Relaxed structures: Fm-3m MgSe(100) on C2/m Y2Si2O7(110)

7 cells of MgSe(100) on 4 of Y2Si2O7(110), with [001] along [1-10]; the film is strained by +3.9% and −2.1% in the plane and −0.2% along its normal. The learned potential PET-MAD placed the film on the substrate, for up to three pairs of terminations. DFT then relaxed up to 6 Å on each side of the interface, with the rest of the substrate held and the rest of the film rigid, and the same atoms of each slab alone.

The interface (49 Mg, 112 O, 49 Se, 32 Si and 32 Y atoms), relaxed in r2SCAN+rVV10:
274
Lattice="-0.6992 5.6056 0 -18.8709 0 0 0 0 51.84" pbc="T T F"
O -14.545 2.728 6.528
O -9.827 2.728 6.528
O -5.109 2.728 6.528
O -0.392 2.728 6.528
O -16.033 0.401 6.789
O -11.315 0.401 6.789
O -6.598 0.401 6.789
O -1.88 0.401 6.789
Y -17.734 4.125 7.14
Y -13.017 4.125 7.14
Y -8.299 4.125 7.14
Y -3.581 4.125 7.14
Si -15.37 1.703 7.472
Si -10.653 1.703 7.472
Si -5.935 1.703 7.472
Si -1.217 1.703 7.472
O -16.503 2.684 8.2
O -11.786 2.684 8.2
O -7.068 2.684 8.2
O -2.35 2.684 8.2
O -14.418 1.182 8.73
O -9.701 1.182 8.73
O -4.983 1.182 8.73
O -0.265 1.182 8.73
O -18.429 4.527 9.142
O -13.711 4.527 9.142
O -8.994 4.527 9.142
O -4.276 4.527 9.142
Si -18.608 0.114 9.849
Si -13.89 0.114 9.849
Si -9.172 0.114 9.849
Si -4.455 0.114 9.849
Y -16.979 3.091 10.343
Y -12.261 3.091 10.343
Y -7.544 3.091 10.343
Y -2.826 3.091 10.343
O -15.829 5.031 10.641
O -11.111 5.031 10.641
O -6.394 5.031 10.641
O -1.676 5.031 10.641
O -17.692 1.02 10.849
O -12.974 1.02 10.849
O -8.256 1.02 10.849
O -3.539 1.02 10.849
O -15.531 2.363 11.993
O -10.813 2.363 11.993
O -6.095 2.363 11.993
O -1.378 2.363 11.993
O -18.125 4.017 12.023
O -13.407 4.017 12.023
O -8.689 4.017 12.023
O -3.971 4.017 12.023
Y -16.251 0.287 12.421
Y -11.533 0.287 12.421
Y -6.815 0.287 12.421
Y -2.098 0.287 12.421
Si -14.607 3.362 12.894
Si -9.889 3.362 12.894
Si -5.171 3.362 12.894
Si -0.453 3.362 12.894
O -15.531 4.506 13.602
O -10.813 4.506 13.602
O -6.095 4.506 13.602
O -1.378 4.506 13.602
O -18.61 2.48 14.069
O -13.892 2.48 14.069
O -9.174 2.48 14.069
O -4.457 2.48 14.069
O -16.971 0.454 14.535
O -12.253 0.454 14.535
O -7.535 0.454 14.535
O -2.818 0.454 14.535
Si -17.895 1.598 15.243
Si -13.177 1.598 15.243
Si -8.46 1.598 15.243
Si -3.742 1.598 15.243
Y -16.251 4.674 15.716
Y -11.533 4.674 15.716
Y -6.815 4.674 15.716
Y -2.098 4.674 15.716
O -14.377 0.944 16.115
O -9.659 0.944 16.115
O -4.942 0.944 16.115
O -0.224 0.944 16.115
O -16.971 2.597 16.144
O -12.253 2.597 16.144
O -7.535 2.597 16.144
O -2.818 2.597 16.144
O -14.832 3.926 17.377
O -10.114 3.926 17.377
O -5.396 3.926 17.377
O -0.678 3.926 17.377
O -17.425 5.58 17.406
O -12.708 5.58 17.406
O -7.99 5.58 17.406
O -3.272 5.58 17.406
Y -15.552 1.849 17.805
Y -10.834 1.849 17.805
Y -6.116 1.849 17.805
Y -1.398 1.849 17.805
Si -18.625 4.925 18.277
Si -13.907 4.925 18.277
Si -9.19 4.925 18.277
Si -4.472 4.925 18.277
O -18.85 0.463 18.986
O -14.132 0.463 18.986
O -9.415 0.463 18.986
O -4.697 0.463 18.986
O -17.91 4.043 19.452
O -13.193 4.043 19.452
O -8.475 4.043 19.452
O -3.757 4.043 19.452
O -16.272 2.017 19.918
O -11.554 2.017 19.918
O -6.836 2.017 19.918
O -2.119 2.017 19.918
Si -17.196 3.161 20.627
Si -12.478 3.161 20.627
Si -7.76 3.161 20.627
Si -3.043 3.161 20.627
Y -14.852 0.631 21.1
Y -10.135 0.631 21.1
Y -5.417 0.631 21.1
Y -0.699 0.631 21.1
O -18.395 2.506 21.498
O -13.678 2.506 21.498
O -8.96 2.506 21.498
O -4.242 2.506 21.498
O -16.272 4.16 21.528
O -11.554 4.16 21.528
O -6.836 4.16 21.528
O -2.119 4.16 21.528
O -9.406 5.496 22.59
O -18.831 5.465 22.722
O -4.703 5.505 22.675
O -6.568 1.545 22.783
O -11.28 1.557 22.812
O -14.115 5.518 22.811
O -15.986 1.496 22.885
O -1.811 1.465 22.854
Y -14.842 3.429 23.218
Y -10.097 3.439 23.172
Y -5.348 3.413 23.153
Y -0.719 3.403 23.232
Si -7.791 0.824 23.556
Si -17.214 0.799 23.687
Si -3.05 0.782 23.66
Si -12.463 0.9 23.7
O -8.712 1.926 24.334
O -3.862 2.032 24.336
O -18.123 1.957 24.409
O -13.334 2.108 24.397
O -7.831 5.273 24.518
O -3.117 5.215 24.645
O -17.331 5.387 24.835
O -11.767 0.026 24.891
O -6.358 3.202 25.204
O -1.28 3.587 25.443
O -15.293 3.812 25.421
O -10.414 4.026 25.359
Si -6.833 4.709 25.679
O -5.551 5.601 25.825
Si -2.471 4.573 26.024
Si -16.43 4.808 26.092
Si -11.473 5.074 26.078
Y -4.854 2.01 26.323
Y -8.957 2.674 26.384
Y -18.826 2.143 26.477
Y -13.868 2.469 26.501
O -15.027 0.486 26.842
O -10.026 0.739 26.816
O -1.181 0.232 26.874
O -3.502 3.617 26.878
O -17.433 3.841 26.963
O -12.435 4.131 27.003
O -7.726 4.489 26.982
Se -6.999 1.921 28.56
Mg -1.225 0.26 28.915
Mg -14.881 0.584 28.925
Mg -9.731 0.994 28.906
Se -12.346 1.275 28.935
Mg -7.323 4.88 28.868
Se -3.929 0.181 28.981
Se -17.497 0.794 28.955
Se -1.288 3.067 29.005
Mg -3.793 3.349 28.97
Se -15.046 3.556 29.024
Mg -17.627 3.755 28.996
Mg -12.494 4.138 29.013
Se -9.896 4.069 29.069
Mg -6.875 2.101 31.548
Mg -12.203 1.349 31.642
Se -9.49 1.558 31.611
Se -4.239 2.714 31.567
Se -7.209 4.906 31.593
Mg -4.593 5.533 31.636
Se -1.228 0.179 31.664
Mg -17.471 0.682 31.659
Se -14.82 0.862 31.678
Mg -1.504 2.955 31.691
Se -17.759 3.446 31.7
Mg -15.106 3.637 31.708
Se -12.499 4.12 31.712
Mg -9.844 4.361 31.694
Mg -1.218 0.139 34.372
Se -17.443 0.54 34.372
Mg -14.797 0.94 34.372
Se -12.151 1.341 34.372
Mg -9.505 1.741 34.372
Se -6.859 2.141 34.372
Mg -4.213 2.542 34.372
Se -1.567 2.942 34.372
Mg -17.792 3.342 34.372
Se -15.146 3.743 34.372
Mg -12.501 4.143 34.372
Se -9.855 4.544 34.372
Mg -7.209 4.944 34.372
Se -4.563 5.345 34.372
Se -1.218 0.139 37.092
Mg -17.443 0.54 37.092
Se -14.797 0.94 37.092
Mg -12.151 1.341 37.092
Se -9.505 1.741 37.092
Mg -6.859 2.141 37.092
Se -4.213 2.542 37.092
Mg -1.567 2.942 37.092
Se -17.792 3.342 37.092
Mg -15.146 3.743 37.092
Se -12.501 4.143 37.092
Mg -9.855 4.544 37.092
Se -7.209 4.944 37.092
Mg -4.563 5.345 37.092
Mg -1.218 0.139 39.812
Se -17.443 0.54 39.812
Mg -14.797 0.94 39.812
Se -12.151 1.341 39.812
Mg -9.505 1.741 39.812
Se -6.859 2.141 39.812
Mg -4.213 2.542 39.812
Se -1.567 2.942 39.812
Mg -17.792 3.342 39.812
Se -15.146 3.743 39.812
Mg -12.501 4.143 39.812
Se -9.855 4.544 39.812
Mg -7.209 4.944 39.812
Se -4.563 5.345 39.812
Se -1.217 0.137 42.49
Se -14.796 0.938 42.49
Se -9.504 1.738 42.49
Se -4.212 2.539 42.49
Se -17.791 3.34 42.49
Se -12.5 4.141 42.49
Se -7.208 4.941 42.49
Mg -17.441 0.547 42.593
Mg -12.149 1.348 42.593
Mg -6.857 2.149 42.593
Mg -1.566 2.949 42.593
Mg -15.145 3.75 42.593
Mg -9.853 4.551 42.593
Mg -4.561 5.352 42.593
Mg -1.218 0.149 45.109
Mg -14.797 0.95 45.109
Mg -9.505 1.75 45.109
Mg -4.213 2.551 45.109
Mg -17.793 3.352 45.109
Mg -12.501 4.153 45.109
Mg -7.209 4.954 45.109
Se -17.442 0.539 45.32
Se -12.15 1.34 45.32
Se -6.859 2.14 45.32
Se -1.567 2.941 45.32
Se -15.146 3.742 45.32
Se -9.854 4.543 45.32
Se -4.562 5.344 45.32

The strained slab of Fm-3m MgSe(100) alone (49 Mg and 49 Se atoms), relaxed in r2SCAN+rVV10:
98
Lattice="-0.6992 5.6056 0 -18.8709 0 0 0 0 30.24" pbc="T T F"
Se -17.439 0.535 6.876
Se -12.147 1.335 6.877
Se -6.856 2.14 6.876
Se -1.564 2.94 6.877
Se -15.142 3.737 6.877
Se -9.851 4.541 6.876
Se -4.559 5.345 6.876
Mg -1.216 0.148 7.108
Mg -14.795 0.953 7.108
Mg -9.503 1.749 7.107
Mg -4.211 2.552 7.108
Mg -17.79 3.35 7.108
Mg -12.498 4.152 7.108
Mg -7.206 4.948 7.107
Mg -17.439 0.537 9.621
Mg -12.147 1.338 9.621
Mg -6.855 2.14 9.621
Mg -1.564 2.941 9.621
Mg -15.143 3.741 9.621
Mg -9.851 4.543 9.621
Mg -4.559 5.345 9.621
Se -1.214 0.136 9.714
Se -14.792 0.934 9.715
Se -9.501 1.737 9.714
Se -4.209 2.539 9.714
Se -17.788 3.338 9.715
Se -12.496 4.138 9.715
Se -7.205 4.941 9.714
Mg -1.213 0.135 12.403
Se -17.438 0.535 12.403
Mg -14.792 0.936 12.403
Se -12.146 1.336 12.403
Mg -9.5 1.736 12.403
Se -6.855 2.137 12.403
Mg -4.209 2.537 12.403
Se -1.563 2.938 12.403
Mg -17.788 3.338 12.403
Se -15.142 3.738 12.403
Mg -12.496 4.139 12.403
Se -9.85 4.539 12.403
Mg -7.204 4.94 12.403
Se -4.558 5.34 12.403
Se -1.213 0.135 15.122
Mg -17.438 0.535 15.122
Se -14.792 0.936 15.122
Mg -12.146 1.336 15.122
Se -9.5 1.736 15.122
Mg -6.855 2.137 15.122
Se -4.209 2.537 15.122
Mg -1.563 2.938 15.122
Se -17.788 3.338 15.122
Mg -15.142 3.738 15.122
Se -12.496 4.139 15.122
Mg -9.85 4.539 15.122
Se -7.204 4.94 15.122
Mg -4.558 5.34 15.122
Mg -1.213 0.135 17.842
Se -17.438 0.535 17.842
Mg -14.792 0.936 17.842
Se -12.146 1.336 17.842
Mg -9.5 1.736 17.842
Se -6.855 2.137 17.842
Mg -4.209 2.537 17.842
Se -1.563 2.938 17.842
Mg -17.788 3.338 17.842
Se -15.142 3.738 17.842
Mg -12.496 4.139 17.842
Se -9.85 4.539 17.842
Mg -7.204 4.94 17.842
Se -4.558 5.34 17.842
Se -1.212 0.132 20.521
Se -14.791 0.933 20.521
Se -9.5 1.734 20.521
Se -4.208 2.535 20.521
Se -17.787 3.335 20.521
Se -12.495 4.136 20.521
Se -7.203 4.937 20.521
Mg -17.436 0.543 20.623
Mg -12.145 1.343 20.623
Mg -6.853 2.144 20.623
Mg -1.561 2.945 20.623
Mg -15.14 3.746 20.623
Mg -9.848 4.547 20.623
Mg -4.557 5.348 20.623
Mg -1.213 0.144 23.14
Mg -14.792 0.945 23.14
Mg -9.501 1.746 23.14
Mg -4.209 2.547 23.14
Mg -17.788 3.348 23.14
Mg -12.496 4.148 23.14
Mg -7.204 4.949 23.14
Se -17.438 0.534 23.35
Se -12.146 1.335 23.35
Se -6.854 2.136 23.35
Se -1.562 2.937 23.35
Se -15.141 3.738 23.35
Se -9.849 4.538 23.35
Se -4.558 5.339 23.35
